Relaxed surfaces of Ca9Sn3O4Li2 (Cmmm)

Miller indices refer to the conventional cell with roughly a = 4.8 Å, b = 32.8 Å, c = 4.8 Å. A slab's termination, or an adsorbate's site, needn't be the most stable one. Unless it was free, the lattice is the bulk crystal's, which may come from another functional.

A (010) slab (9 Ca, 2 Li, 4 O and 3 Sn atoms), relaxed in r2SCAN+rVV10 with the first 8 atoms held:
18
Lattice="4.7572 0 0 0 4.7812 0 0 0 29.2105" pbc="T T F"
Ca 0 0 12.203
O 0 2.391 12.221
Ca 2.379 2.391 12.192
Sn 2.379 0 14.605
Ca 0 2.391 14.605
Ca 0 0 17.008
O 0 2.391 16.99
Ca 2.379 2.391 17.019
Ca 0 0 7.519
O 0 2.391 7.561
Li 2.379 2.391 7.905
Sn 2.379 0 9.799
Ca 0 2.391 9.779
Sn 2.379 0 19.411
Ca 0 2.391 19.432
Li 2.379 2.391 21.306
O 0 2.391 21.649
Ca 0 0 21.691

A (021) slab (54 Ca, 12 Li, 24 O and 18 Sn atoms), relaxed in r2SCAN+rVV10 with the first 38 atoms held:
108
Lattice="9.5624 0 0 2.3906 17.1079 0 0 0 28.7286" pbc="T T F"
Ca 2.391 15.785 12.08
Ca 7.172 15.785 12.08
Li 2.391 8.739 12.516
Li 7.172 8.739 12.516
Ca 2.391 0.985 12.748
O 4.781 0.968 12.743
Ca 7.172 0.985 12.748
O 9.562 0.968 12.743
Sn 4.781 10.519 13.031
Sn 9.562 10.519 13.031
Ca 4.781 3.301 13.418
Ca 9.562 3.301 13.418
Ca 2.391 12.805 13.693
Ca 7.172 12.805 13.693
Ca 2.391 5.493 14.052
O 4.781 5.489 14.051
Ca 7.172 5.493 14.052
O 9.562 5.489 14.051
Sn 4.781 15.124 14.364
Sn 9.562 15.124 14.364
Ca 4.781 7.647 14.676
Ca 9.562 7.647 14.676
O 2.391 7.65 14.677
O 7.172 7.65 14.677
Ca 4.781 0.334 15.035
Ca 9.562 0.334 15.035
Ca 2.391 9.838 15.31
Ca 7.172 9.838 15.31
Sn 2.391 2.621 15.697
Sn 7.172 2.621 15.697
O 2.391 12.172 15.986
Ca 4.781 12.154 15.981
O 7.172 12.172 15.986
Ca 9.562 12.154 15.981
Li 4.781 4.401 16.213
Li 9.562 4.401 16.213
Ca 2.391 14.462 16.649
Ca 7.172 14.462 16.649
Li 2.393 11.06 7.36
Li 7.171 11.097 7.355
Ca 9.564 0.065 7.735
Ca 2.585 2.169 8.194
Ca 6.977 2.169 8.195
O 9.563 2.211 8.225
O 4.782 2.505 8.38
Sn 4.786 11.785 8.575
Sn 9.559 11.782 8.575
Ca 9.562 4.509 8.881
Ca 4.782 4.617 9.035
Ca 7.171 14.188 8.979
Ca 2.391 13.96 9.106
Sn 4.73 16.436 9.744
Sn 9.615 16.436 9.744
O 9.561 6.619 9.821
Ca 2.381 6.792 9.799
Ca 7.181 6.795 9.799
O 4.783 6.689 9.926
Ca 9.556 8.885 10.243
Ca 4.788 8.912 10.262
Ca 4.781 1.486 10.415
Ca 9.563 1.636 10.501
O 2.376 8.778 10.612
O 7.186 8.788 10.606
Ca 2.383 11.077 10.733
Ca 7.18 11.118 10.687
Sn 2.381 3.887 11.105
Sn 7.182 3.887 11.104
O 2.39 13.481 11.407
Ca 4.797 13.455 11.377
O 7.173 13.523 11.388
Ca 9.547 13.459 11.378
Li 9.562 5.698 11.593
Li 4.782 5.776 11.707
Li 2.39 7.364 17.021
Li 7.172 7.442 17.135
O 2.39 16.724 17.341
O 7.172 16.766 17.321
Ca 4.766 16.792 17.352
Ca 9.578 16.788 17.351
Sn 4.791 9.252 17.624
Sn 9.552 9.252 17.625
Ca 9.554 2.021 18.041
Ca 4.789 2.063 17.996
O 4.796 4.361 18.116
O 9.548 4.351 18.123
Ca 7.171 11.504 18.227
Ca 2.391 11.653 18.314
Ca 2.384 4.227 18.467
Ca 7.178 4.254 18.486
O 2.389 6.451 18.803
Ca 4.79 6.348 18.93
Ca 9.553 6.345 18.929
O 7.173 6.521 18.908
Sn 4.833 13.812 18.985
Sn 9.51 13.811 18.985
Ca 7.172 16.288 19.623
Ca 2.39 8.523 19.693
Ca 2.391 16.06 19.75
Ca 7.172 8.631 19.848
Sn 2.386 1.354 20.153
Sn 7.175 1.358 20.154
O 2.39 10.634 20.349
O 7.171 10.928 20.504
Ca 4.587 10.97 20.534
Ca 9.757 10.97 20.534
Ca 7.17 13.074 20.994
Li 9.563 2.043 21.373
Li 4.779 2.08 21.368

A (001) slab (27 Ca, 6 Li, 12 O and 9 Sn atoms), relaxed in r2SCAN+rVV10 with the first 18 atoms held:
54
Lattice="4.7812 0 0 2.3906 16.4332 0 0 0 26.9129" pbc="T T F"
Ca 0 0 12.267
Ca 2.391 2.403 12.267
O 4.781 2.384 12.267
Ca 4.781 4.814 12.267
Ca 2.391 7.095 12.267
O 4.781 7.091 12.267
O 2.391 9.342 12.267
Ca 4.781 9.338 12.267
Ca 2.391 11.619 12.267
O 2.391 14.049 12.267
Ca 4.781 14.03 12.267
Sn 2.391 0 14.646
Ca 4.781 2.414 14.646
Sn 2.391 4.794 14.646
Li 4.781 6.647 14.646
Li 2.391 9.786 14.646
Sn 4.781 11.639 14.646
Ca 2.391 14.02 14.646
Ca 0 0 7.442
Ca 2.391 2.378 7.462
Ca 4.781 14.056 7.462
O 4.781 2.387 7.592
Ca 4.781 4.788 7.566
Ca 2.391 11.645 7.566
O 2.391 14.046 7.592
Ca 2.391 7.149 7.863
Ca 4.781 9.285 7.863
O 4.781 7.067 7.999
O 2.391 9.366 7.999
Sn 2.391 0 9.829
Ca 4.781 2.367 9.897
Sn 2.391 4.714 9.879
Li 4.781 6.605 9.928
Li 2.391 9.828 9.928
Sn 4.781 11.72 9.879
Ca 2.391 14.067 9.897
O 4.781 7.103 16.531
O 2.391 9.331 16.531
Ca 2.391 7.141 16.853
Ca 4.781 9.292 16.853
Ca 0 0 17.015
Ca 2.391 2.435 17.034
O 4.781 2.391 17.019
O 2.391 14.042 17.019
Ca 4.781 13.998 17.034
Ca 4.781 4.87 17.063
Ca 2.391 11.563 17.063
Sn 2.391 0 19.225
Sn 2.391 4.746 19.311
Sn 4.781 11.687 19.311
Ca 4.781 2.351 19.502
Ca 2.391 14.082 19.502
Li 4.781 5.837 20.298
Li 2.391 10.596 20.298

A (100) slab (45 Ca, 10 Li, 20 O and 15 Sn atoms), relaxed in r2SCAN+rVV10 with the first 18 atoms held:
90
Lattice="4.7572 0 0 0 32.8664 0 0 0 24.5824" pbc="T T F"
Ca 0 0 12.291
O 0 2.384 12.291
Ca 2.379 2.414 12.291
Ca 0 4.814 12.291
Li 2.379 6.647 12.291
O 0 7.091 12.291
Ca 0 9.338 12.291
Sn 2.379 11.639 12.291
Ca 0 14.03 12.291
Sn 2.379 16.433 12.291
Ca 0 18.836 12.291
Sn 2.379 21.227 12.291
Ca 0 23.528 12.291
O 0 25.775 12.291
Li 2.379 26.219 12.291
Ca 0 28.052 12.291
O 0 30.482 12.291
Ca 2.379 30.453 12.291
Ca 0 0 7.443
Ca 0 14.016 7.351
Ca 0 18.85 7.351
Ca 2.379 2.383 7.476
Ca 0 4.897 7.476
Ca 0 27.97 7.476
Ca 2.379 30.484 7.476
O 0 2.382 7.593
Ca 0 9.34 7.568
Sn 2.379 11.556 7.638
Sn 2.379 21.311 7.638
Ca 0 23.526 7.568
O 0 30.484 7.593
Li 2.379 6.948 7.725
O 0 7.096 7.675
Sn 2.379 16.433 7.662
O 0 25.77 7.675
Li 2.379 25.918 7.725
Ca 2.379 14.013 9.849
Ca 2.379 18.854 9.849
Sn 2.379 0 9.873
Ca 0 2.404 9.882
Sn 2.379 4.789 9.866
O 0 9.34 9.929
Li 2.379 9.767 9.94
Ca 0 11.645 9.918
O 0 14.031 9.883
Ca 0 16.433 9.865
O 0 18.836 9.883
Ca 0 21.222 9.918
Li 2.379 23.1 9.94
O 0 23.527 9.929
Sn 2.379 28.078 9.866
Ca 0 30.462 9.882
Ca 0 7.114 9.951
Ca 0 25.752 9.951
Ca 0 7.114 14.631
Li 2.379 9.767 14.642
Li 2.379 23.1 14.642
Ca 0 25.752 14.631
Sn 2.379 0 14.71
Ca 0 2.404 14.7
Sn 2.379 4.789 14.717
O 0 9.34 14.654
Ca 0 11.645 14.664
O 0 14.031 14.7
Ca 2.379 14.013 14.733
Ca 0 16.433 14.717
O 0 18.836 14.7
Ca 2.379 18.854 14.733
Ca 0 21.222 14.664
O 0 23.527 14.654
Sn 2.379 28.078 14.717
Ca 0 30.462 14.7
Li 2.379 6.948 16.857
O 0 7.096 16.907
Sn 2.379 11.556 16.944
Sn 2.379 16.433 16.921
Sn 2.379 21.311 16.944
O 0 25.77 16.907
Li 2.379 25.918 16.857
O 0 2.382 16.99
Ca 0 9.34 17.015
Ca 0 23.526 17.015
O 0 30.484 16.99
Ca 0 0 17.14
Ca 2.379 2.383 17.106
Ca 0 4.897 17.106
Ca 0 27.97 17.106
Ca 2.379 30.484 17.106
Ca 0 14.016 17.231
Ca 0 18.85 17.231

A (041) slab (54 Ca, 12 Li, 24 O and 18 Sn atoms), relaxed in r2SCAN+rVV10 with the first 38 atoms held:
108
Lattice="9.5624 0 0 2.3906 18.9887 0 0 0 27.3708" pbc="T T F"
Sn 4.781 15.413 11.627
Sn 9.562 15.413 11.627
Ca 4.781 1.782 11.98
Ca 9.562 1.782 11.98
Li 2.391 7.277 12.413
Li 7.172 7.277 12.413
Ca 4.781 12.142 12.482
Ca 9.562 12.142 12.482
O 2.391 12.158 12.491
O 7.172 12.158 12.491
Ca 2.391 17.502 12.836
Ca 7.172 17.502 12.836
Ca 2.391 3.757 13.124
O 4.781 3.754 13.122
Ca 7.172 3.757 13.124
O 9.562 3.754 13.122
Sn 4.781 8.881 13.342
Sn 9.562 8.881 13.342
Ca 2.391 14.222 13.685
Ca 7.172 14.222 13.685
Sn 2.391 0.573 14.029
Sn 7.172 0.573 14.029
O 2.391 5.701 14.249
Ca 4.781 5.698 14.247
O 7.172 5.701 14.249
Ca 9.562 5.698 14.247
Ca 2.391 10.941 14.535
Ca 7.172 10.941 14.535
O 2.391 16.285 14.88
Ca 4.781 16.301 14.889
O 7.172 16.285 14.88
Ca 9.562 16.301 14.889
Li 4.781 2.177 14.957
Li 9.562 2.177 14.957
Ca 2.391 7.672 15.39
Ca 7.172 7.672 15.39
Sn 4.781 13.03 15.744
Sn 9.562 13.03 15.744
Sn 4.782 17.665 7.691
Li 2.389 10.845 7.964
Li 7.173 10.846 7.965
Ca 4.742 4.175 8.057
Ca 9.601 4.173 8.062
Ca 4.789 14.346 8.066
Ca 9.561 14.148 8.228
O 2.305 14.485 8.523
O 7.245 14.485 8.522
Ca 0.228 0.729 8.69
Ca 4.553 0.729 8.69
Sn 9.561 11.128 9.307
Sn 4.782 11.167 9.288
O 4.79 5.886 9.382
O 9.553 5.882 9.386
Ca 7.171 6.01 9.419
Ca 2.391 6.077 9.37
Ca 2.455 16.406 9.501
Ca 7.107 16.407 9.503
Sn 7.171 2.77 9.619
Sn 2.392 2.936 9.872
Ca 4.791 8.024 10.254
Ca 9.553 8.015 10.266
Ca 2.425 13.217 10.314
Ca 7.137 13.218 10.317
O 2.394 7.816 10.581
O 7.169 7.798 10.579
O 2.364 18.693 10.724
O 7.198 18.692 10.724
Ca 4.781 18.574 10.853
Ca 9.563 18.643 10.852
Li 4.725 4.594 10.962
Li 9.619 4.591 10.968
Ca 2.391 10.019 11.242
Ca 7.171 10.018 11.245
Ca 2.39 18.424 16.129
Ca 7.172 18.425 16.126
Li 2.334 4.864 16.403
Li 7.228 4.861 16.409
Ca 4.781 9.8 16.519
Ca 9.562 9.869 16.518
O 2.417 9.75 16.646
O 7.145 9.751 16.647
O 9.559 1.638 16.79
O 4.784 1.657 16.792
Ca 2.4 1.439 17.104
Ca 7.162 1.431 17.116
Ca 2.356 15.226 17.057
Ca 7.206 15.226 17.054
Sn 9.561 6.518 17.498
Sn 4.782 6.685 17.751
Ca 2.326 12.037 17.87
Ca 7.236 12.036 17.868
Ca 4.782 3.445 17.952
Ca 9.562 3.377 18
O 2.4 3.572 17.984
O 7.163 3.568 17.989
Sn 4.782 17.315 18.064
Sn 9.562 17.277 18.083
Ca 2.162 8.726 18.681
Ca 7.4 8.725 18.681
O 2.477 13.958 18.848
O 7.098 13.959 18.849
Ca 4.782 14.295 19.143
Ca 2.352 5.282 19.309
Ca 7.211 5.28 19.314
Ca 9.555 14.097 19.304
Li 2.392 17.598 19.407
Li 7.171 17.598 19.406
Sn 9.562 10.778 19.68

A (010) slab (9 Ca, 2 Li, 4 O and 3 Sn atoms), relaxed in RPBE with the first 8 atoms held:
18
Lattice="4.871 0 0 0 4.8865 0 0 0 29.5486" pbc="T T F"
Ca 0 0 12.315
O 0 2.443 12.339
Ca 2.435 2.443 12.306
Sn 2.435 0 14.774
Ca 0 2.443 14.774
Ca 0 0 17.234
O 0 2.443 17.21
Ca 2.435 2.443 17.243
Ca 0 0 7.538
O 0 2.443 7.585
Li 2.435 2.443 7.949
Ca 0 2.443 9.828
Sn 2.435 0 9.852
Sn 2.435 0 19.697
Ca 0 2.443 19.72
Li 2.435 2.443 21.6
Ca 0 0 22.01
O 0 2.443 21.964

A (010) slab with N added as an adsorbate (18 Ca, 4 Li, 1 N, 8 O and 6 Sn atoms), relaxed in RPBE with the first 26 atoms held:
37
Lattice="4.871 4.8865 0 -4.871 4.8865 0 0 0 29.5486" pbc="T T F"
Ca 0 0 6.288
O 0 2.443 6.335
Ca 0 4.887 6.288
O 0 7.33 6.335
Li -2.435 2.443 6.699
Li 2.435 2.443 6.699
Ca 0 2.443 8.578
Sn -2.435 4.887 8.602
Sn 2.435 4.887 8.602
Ca 0 7.33 8.578
Ca 0 0 11.065
Ca -2.435 2.443 11.056
O 0 2.443 11.089
Ca 2.435 2.443 11.056
Ca 0 4.887 11.065
O 0 7.33 11.089
Ca 0 2.443 13.524
Sn -2.435 4.887 13.524
Sn 2.435 4.887 13.524
Ca 0 7.33 13.524
Ca 0 0 15.984
Ca -2.435 2.443 15.993
O 0 2.443 15.96
Ca 2.435 2.443 15.993
Ca 0 4.887 15.984
O 0 7.33 15.96
Sn -2.435 4.886 18.372
Sn 2.435 4.887 18.422
Ca 0.001 2.443 18.563
Ca -0.001 7.33 18.563
Li -2.435 2.828 20.641
N -2.435 4.884 20.578
Li -2.435 6.942 20.645
O 0.001 2.443 20.76
O -0.001 7.329 20.76
Ca -4.723 4.886 20.928
Ca -0.148 4.886 20.928

A (010) slab (18 Ca, 4 Li, 8 O and 6 Sn atoms), relaxed in RPBE with the first 26 atoms held:
36
Lattice="4.871 4.8865 0 -4.871 4.8865 0 0 0 29.5486" pbc="T T F"
Ca 0 0 6.288
O 0 2.443 6.335
Ca 0 4.887 6.288
O 0 7.33 6.335
Li -2.435 2.443 6.699
Li 2.435 2.443 6.699
Ca 0 2.443 8.578
Sn -2.435 4.887 8.602
Sn 2.435 4.887 8.602
Ca 0 7.33 8.578
Ca 0 0 11.065
Ca -2.435 2.443 11.056
O 0 2.443 11.089
Ca 2.435 2.443 11.056
Ca 0 4.887 11.065
O 0 7.33 11.089
Ca 0 2.443 13.524
Sn -2.435 4.887 13.524
Sn 2.435 4.887 13.524
Ca 0 7.33 13.524
Ca 0 0 15.984
Ca -2.435 2.443 15.993
O 0 2.443 15.96
Ca 2.435 2.443 15.993
Ca 0 4.887 15.984
O 0 7.33 15.96
Sn -2.435 4.886 18.44
Sn 2.435 4.887 18.44
Ca 0 2.443 18.467
Ca 0 7.33 18.467
Li -2.435 2.444 20.353
Li 2.435 2.443 20.354
O 0 2.443 20.708
O 0 7.33 20.708
Ca 0 0 20.757
Ca 0 4.887 20.757
